Relaxed structures from a DFT study of a free-standing (-111) film of 5 cation layers cut from monoclinic (P21/c) Hf0.5Zr0.5O2; Hf and Zr in alternate planes, with 4 × (O replaced by 2 F) on each face per 44 Å² cell

They can include metastable forms, forms that only their symmetry keeps from distorting, and reference structures, such as a clean host or a free molecule. Many lattices were held, and may come from another functional. Learned potentials proposed many of the starting structures, and made any amorphous part.

A film (16 F, 10 Hf, 32 O and 10 Zr atoms), relaxed in r2SCAN+rVV10:
68
Lattice="6.7262 0 0 3.2387 6.5365 0 0 0 31.8" pbc="T T F"
F 3.74 4.424 7.006
F 4.942 0.748 7.67
F 7.476 1.594 8.146
F 5.417 6.032 8.198
F 8.411 4.469 8.53
O 5.692 3.519 8.792
Zr 3.844 4.453 8.865
Hf 5.511 1.583 9.282
O 3.48 2.389 9.289
Zr 2.099 0.978 9.591
F 3.214 6.41 9.631
Hf 7.023 4.392 9.988
F 7.403 6.487 10.015
O 7.395 2.354 10.367
O 5.231 5.353 10.528
F 2.39 4.409 10.863
O 5.183 1.908 11.454
O 2.372 1.112 11.837
O 6.951 4.261 12.108
Zr 7.106 1.991 12.416
O 3.427 6.486 12.522
Hf 5.387 5.64 12.62
Zr 8.871 4.968 12.936
Hf 3.901 2.033 13.029
O 4.1 4.069 12.972
O 7.337 6.404 13.405
O 1.918 2.937 13.626
O 5.798 2.109 13.989
O 5.144 6.079 14.649
O 9.089 5.255 15.039
O 3.627 1.834 15.244
O 6.91 4.121 15.611
Zr 7.08 6.181 15.555
Hf 2.127 3.222 15.823
Zr 5.591 2.598 15.978
O 0.832 1.676 16.148
Hf 3.881 6.178 16.243
O 4.078 4.001 16.556
O 5.382 0.556 16.78
O 5.804 6.251 17.146
O 1.881 3.679 17.802
O 5.83 2.871 18.189
O 3.615 5.973 18.381
Zr 3.83 3.784 18.742
O 3.669 1.728 18.776
Hf 5.59 0.833 18.87
Zr 2.347 0.194 19.175
O 7.568 5.841 19.304
Hf 7.316 3.8 19.413
O 7.464 1.578 19.719
O 5.385 4.72 19.95
O 2.509 3.842 20.286
F 5.342 1.268 20.965
O 2.602 0.67 21.245
O 7.042 3.52 21.53
O 3.653 5.858 21.713
Zr 0.696 1.341 21.841
F 4.256 3.235 22.143
Hf 5.606 5.012 22.213
Zr 8.955 4.506 22.293
O 7.515 5.851 22.591
Hf 3.92 1.267 22.946
F 2.075 2.478 23.027
F 5.981 1.369 23.323
F 2.032 0.16 23.499
F 5.839 4.136 23.882
F 3.015 4.648 24.03
F 3.852 1.507 24.794

A film (16 F, 10 Hf, 32 O and 10 Zr atoms), relaxed in r2SCAN+rVV10:
68
Lattice="6.7262 0 0 3.2387 6.5365 0 0 0 31.8" pbc="T T F"
F 3.834 4.312 7.004
F 4.68 1.213 7.808
F 1.866 1.7 7.92
F 5.691 5.653 8.297
F 8.391 4.443 8.472
F 5.649 3.349 8.809
Zr 3.761 4.577 8.846
O 3.407 6.529 9.205
Hf 5.472 1.344 9.548
Zr 2.117 0.82 9.584
F 3.476 2.587 9.688
Hf 7.002 4.496 9.975
O 7.32 6.497 10.092
O 7.373 2.321 10.281
O 5.114 5.186 10.568
F 2.334 4.543 10.812
O 5.186 1.955 11.538
O 2.346 1.111 11.888
O 6.953 4.267 12.09
Zr 7.123 2.029 12.405
O 3.408 6.504 12.489
Hf 5.367 5.639 12.632
Zr 8.854 4.999 12.935
O 4.065 4.081 13.005
Hf 3.873 2.042 13.085
O 7.322 6.407 13.428
O 1.898 2.962 13.642
O 5.806 2.115 14.009
O 5.127 6.076 14.655
O 9.076 5.271 15.048
O 3.614 1.842 15.258
O 6.902 4.132 15.637
Zr 7.07 6.184 15.571
Hf 2.116 3.239 15.838
Zr 5.588 2.604 15.987
O 7.555 1.686 16.165
Hf 3.869 6.188 16.254
O 4.068 4.009 16.565
O 5.372 0.566 16.792
O 5.792 6.261 17.156
O 1.874 3.689 17.815
O 5.822 2.879 18.203
O 3.605 5.981 18.391
O 3.66 1.737 18.788
Zr 3.823 3.793 18.753
Hf 5.582 0.841 18.881
Zr 2.339 0.202 19.185
O 7.559 5.849 19.311
Hf 7.307 3.808 19.425
O 7.457 1.586 19.73
O 5.378 4.729 19.961
O 2.502 3.852 20.297
F 5.336 1.271 20.976
O 2.596 0.677 21.255
O 7.035 3.526 21.54
O 3.648 5.865 21.725
Zr 0.691 1.347 21.852
F 4.251 3.239 22.148
Hf 5.6 5.017 22.225
Zr 8.951 4.512 22.304
O 7.51 5.855 22.601
Hf 3.916 1.272 22.951
F 2.069 2.484 23.036
F 5.977 1.37 23.333
F 2.032 0.165 23.511
F 5.836 4.137 23.891
F 3.019 4.651 24.039
F 3.849 1.527 24.796

A film (16 F, 10 Hf, 32 O and 10 Zr atoms), relaxed in r2SCAN+rVV10:
68
Lattice="6.7262 0 0 3.2387 6.5365 0 0 0 31.6" pbc="T T F"
F 3.714 4.459 7.021
F 4.906 0.751 7.684
F 7.452 1.598 8.144
F 5.412 6.04 8.208
F 8.385 4.482 8.535
O 5.665 3.53 8.793
Zr 3.818 4.464 8.88
Hf 5.488 1.595 9.286
O 3.455 2.401 9.293
Zr 2.077 0.988 9.59
F 3.192 6.424 9.636
Hf 6.995 4.408 9.988
F 7.381 6.5 10.033
O 7.375 2.369 10.363
O 5.202 5.364 10.533
F 2.366 4.422 10.864
O 5.162 1.92 11.451
O 2.349 1.122 11.837
O 6.927 4.275 12.109
Zr 7.089 2.004 12.407
O 3.404 6.499 12.526
Hf 5.363 5.651 12.63
Zr 8.849 4.98 12.937
Hf 3.875 2.044 13.025
O 4.075 4.078 12.965
O 7.318 6.416 13.413
O 1.893 2.948 13.625
O 5.779 2.126 13.975
O 5.117 6.081 14.652
O 9.077 5.25 15.04
O 3.606 1.85 15.238
O 6.9 4.128 15.648
Zr 7.065 6.189 15.563
Hf 2.106 3.235 15.825
Zr 5.585 2.567 15.955
O 7.546 1.686 16.12
Hf 3.843 6.206 16.252
O 4.083 4.008 16.547
O 5.366 0.566 16.763
O 5.774 6.27 17.135
O 1.91 3.651 17.834
O 5.825 2.87 18.163
O 3.591 5.967 18.399
Zr 3.901 3.782 18.63
O 3.666 1.753 18.804
Hf 5.573 0.842 19.02
Zr 2.338 0.196 19.158
O 7.564 5.791 19.271
Hf 7.249 3.776 19.391
O 0.815 1.622 19.669
O 5.356 4.689 19.901
F 2.547 3.842 20.285
O 5.409 1.262 20.994
O 2.596 0.568 21.199
O 7.119 3.591 21.481
O 3.628 5.775 21.739
Zr 7.346 1.296 21.83
F 4.235 3.327 22.091
Hf 5.62 5.032 22.192
Zr 8.955 4.522 22.478
Hf 4.011 1.286 22.744
O 7.519 5.839 22.68
F 2.117 2.45 22.883
F 1.974 0.156 23.443
F 6.056 1.374 23.392
F 5.816 4.127 23.851
F 2.855 4.612 24.244
F 3.886 1.659 24.579

A film (16 F, 10 Hf, 32 O and 10 Zr atoms), relaxed in r2SCAN+rVV10:
68
Lattice="6.7262 0 0 3.2387 6.5365 0 0 0 31.6" pbc="T T F"
F 3.541 4.176 7.007
F 1.432 2.047 7.268
F 3.979 1.21 7.862
F 5.488 5.752 8.1
F 8.152 4.565 8.213
O 6.748 0.193 8.808
Zr 1.943 1.116 8.801
Zr 3.554 4.668 8.826
O 5.351 3.47 8.939
Hf 5.325 1.54 9.398
F 3.173 2.596 9.642
Hf 6.939 4.432 9.8
F 3.839 0.031 9.924
O 7.336 2.337 10.022
F 4.982 5.442 10.44
O 8.924 4.757 10.553
O 5.16 1.776 11.36
O 2.322 1.121 11.884
O 6.776 4.26 11.861
Zr 7.133 2.02 12.245
O 0.18 0.007 12.486
Zr 8.831 4.989 12.592
Hf 5.347 5.701 12.6
O 4.043 4.074 12.683
Hf 3.846 2.064 12.947
O 7.335 6.369 13.279
O 1.86 3.042 13.466
O 5.803 2.212 13.819
O 5.166 5.972 14.559
O 9.104 5.265 14.928
O 3.616 1.835 15.062
Zr 7.131 6.158 15.426
O 6.932 4.129 15.565
Hf 2.14 3.255 15.676
Zr 5.613 2.599 15.834
O 0.844 1.664 15.94
Hf 3.877 6.169 16.13
O 4.094 3.978 16.428
O 5.386 0.585 16.653
O 5.817 6.274 17.008
O 1.92 3.623 17.676
O 5.849 2.866 18.065
O 3.617 5.951 18.247
Zr 3.837 3.759 18.643
Hf 5.602 0.841 18.742
O 3.675 1.715 18.685
Zr 2.359 0.167 19.035
O 7.581 5.826 19.124
Hf 7.365 3.8 19.262
O 0.768 1.542 19.575
O 5.389 4.697 19.852
O 2.539 3.857 20.206
F 5.313 1.375 20.791
O 2.546 0.494 21.138
O 7.061 3.456 21.309
F 3.582 5.82 21.584
Zr 0.724 1.403 21.717
Hf 5.626 4.824 22.054
F 7.719 5.942 22.07
O 4.267 3.399 22.375
Zr 2.218 4.231 22.412
Hf 3.888 1.367 22.734
O 2.05 2.296 22.91
F 6.001 1.317 23.13
F 5.388 6.303 23.397
F 6.899 4.227 23.532
F 2.78 5.086 24.007
F 3.95 1.234 24.593

A film (16 F, 10 Hf, 32 O and 10 Zr atoms), relaxed in r2SCAN+rVV10:
68
Lattice="6.7262 0 0 3.2387 6.5365 0 0 0 31.4" pbc="T T F"
F 3.54 4.174 7.015
F 1.428 2.048 7.261
F 3.979 1.216 7.862
F 5.485 5.759 8.1
F 8.151 4.569 8.216
O 6.747 0.198 8.812
Zr 1.941 1.124 8.796
Zr 3.553 4.674 8.832
O 5.35 3.477 8.943
Hf 5.324 1.547 9.401
F 3.172 2.599 9.643
Hf 6.939 4.437 9.803
F 3.839 0.036 9.925
O 7.336 2.343 10.023
F 4.982 5.447 10.444
O 8.925 4.761 10.556
O 5.16 1.785 11.363
O 2.322 1.128 11.888
O 6.777 4.266 11.865
Zr 7.132 2.025 12.247
O 0.179 0.013 12.485
Zr 8.831 4.995 12.596
Hf 5.347 5.708 12.603
O 4.045 4.081 12.691
Hf 3.845 2.07 12.952
O 7.335 6.376 13.281
O 1.86 3.048 13.468
O 5.804 2.212 13.824
O 5.166 5.99 14.561
O 9.102 5.277 14.928
O 3.615 1.843 15.067
Zr 7.132 6.168 15.428
O 6.928 4.137 15.554
Hf 2.138 3.266 15.677
Zr 5.612 2.608 15.838
O 0.846 1.674 15.951
Hf 3.873 6.18 16.128
O 4.093 3.99 16.424
O 5.386 0.593 16.659
O 5.819 6.274 17.013
O 1.911 3.658 17.67
O 5.851 2.878 18.069
O 3.618 5.971 18.241
Zr 3.836 3.774 18.634
Hf 5.607 0.85 18.75
O 3.674 1.725 18.655
Zr 2.354 0.194 19.023
O 7.586 5.847 19.157
Hf 7.36 3.808 19.271
O 7.489 1.562 19.599
O 5.387 4.73 19.84
O 2.538 3.822 20.183
F 5.281 1.491 20.783
O 2.571 0.54 21.148
O 7.064 3.511 21.336
F 3.439 5.918 21.363
Zr 0.731 1.425 21.767
Hf 5.613 4.943 22.03
F 7.701 6.018 22.061
O 4.244 3.54 22.34
Zr 2.198 4.311 22.369
Hf 3.924 1.503 22.598
O 2.08 2.371 22.894
F 5.977 1.471 23.146
F 4.876 6.364 23.27
F 6.773 4.389 23.551
F 2.662 5.123 24.007
F 3.843 0.963 24.385

A film (16 F, 10 Hf, 32 O and 10 Zr atoms), relaxed in r2SCAN+rVV10:
68
Lattice="6.7262 0 0 3.2387 6.5365 0 0 0 31.7" pbc="T T F"
F 3.539 4.18 7.024
F 1.427 2.045 7.28
F 3.975 1.212 7.878
F 5.485 5.754 8.12
F 8.148 4.563 8.231
O 6.744 0.194 8.825
Zr 1.938 1.119 8.815
Zr 3.55 4.67 8.845
O 5.346 3.472 8.957
Hf 5.321 1.542 9.415
F 3.167 2.597 9.658
Hf 6.934 4.434 9.817
F 3.834 0.033 9.942
O 7.332 2.339 10.038
F 4.976 5.443 10.458
O 8.92 4.759 10.571
O 5.155 1.778 11.376
O 2.318 1.121 11.901
O 6.772 4.262 11.878
Zr 7.128 2.021 12.26
O 0.175 0.009 12.505
Zr 8.827 4.99 12.61
Hf 5.342 5.702 12.618
O 4.039 4.075 12.701
Hf 3.839 2.066 12.965
O 7.331 6.372 13.297
O 1.855 3.043 13.48
O 5.798 2.212 13.833
O 5.164 5.973 14.577
O 9.101 5.266 14.945
O 3.613 1.84 15.081
Zr 7.128 6.16 15.443
O 6.923 4.131 15.579
Hf 2.131 3.26 15.696
Zr 5.611 2.593 15.846
O 0.837 1.665 15.944
Hf 3.873 6.176 16.144
O 4.093 3.982 16.445
O 5.385 0.58 16.67
O 5.818 6.294 17.028
O 1.903 3.626 17.69
O 5.852 2.854 18.075
O 3.62 5.959 18.258
Zr 3.849 3.762 18.625
O 3.694 1.718 18.703
Hf 5.604 0.826 18.767
Zr 2.366 0.174 19.056
O 7.584 5.819 19.165
Hf 7.335 3.781 19.3
O 7.483 1.556 19.609
O 5.403 4.705 19.832
O 2.526 3.839 20.17
F 5.365 1.231 20.859
O 2.623 0.646 21.135
O 7.06 3.496 21.413
O 3.677 5.834 21.608
Zr 0.72 1.315 21.73
F 4.275 3.207 22.02
Hf 5.627 4.988 22.101
Zr 2.251 4.481 22.182
O 7.537 5.824 22.48
Hf 3.942 1.242 22.83
F 2.094 2.454 22.914
F 6.004 1.342 23.21
F 2.061 0.134 23.391
F 5.858 4.106 23.767
F 3.043 4.619 23.918
F 3.875 1.5 24.676
